Relaxed structures from a DFT study of a free-standing (100) film of 6 cation layers cut from β (C2/m) Ga2O3; indexed on a 12.2 × 3.0 × 5.8 Å cell, in-plane lattice relaxed, with areas as cut, bare

They can include metastable forms, forms that only their symmetry keeps from distorting, and reference structures, such as a clean host or a free molecule. Many lattices were held, and may come from another functional. Learned potentials proposed many of the starting structures, and made any amorphous part.

A film (12 Ga and 18 O atoms), relaxed in r2SCAN+rVV10 with the lattice free:
30
Lattice="3.005 0 0 0 5.7754 0 0 0 30.1" pbc="T T F"
O 1.49 1.593 6.988
O 1.49 4.103 7.007
Ga 2.992 2.845 7.265
Ga 1.49 5.74 7.896
O 2.992 5.751 8.979
O 2.992 2.826 9.163
Ga 1.49 2.862 10.205
Ga 2.992 5.668 10.935
O 1.489 1.259 11.135
O 1.489 4.461 11.078
O 2.991 0.107 12.978
O 2.991 2.703 13.041
Ga 1.489 1.477 13.155
Ga 2.991 4.295 13.952
O 1.488 4.331 15.01
O 1.488 1.375 15.091
Ga 2.99 1.412 16.149
Ga 1.487 4.231 16.945
O 2.99 3.004 17.059
O 2.989 5.6 17.123
O 1.484 1.243 19.023
O 1.485 4.446 18.965
Ga 2.987 0.036 19.166
Ga 1.483 2.843 19.895
O 2.986 2.875 20.937
O 2.986 5.724 21.122
Ga 1.483 5.732 22.205
Ga 2.985 2.852 22.835
O 1.483 1.594 23.094
O 1.483 4.105 23.112
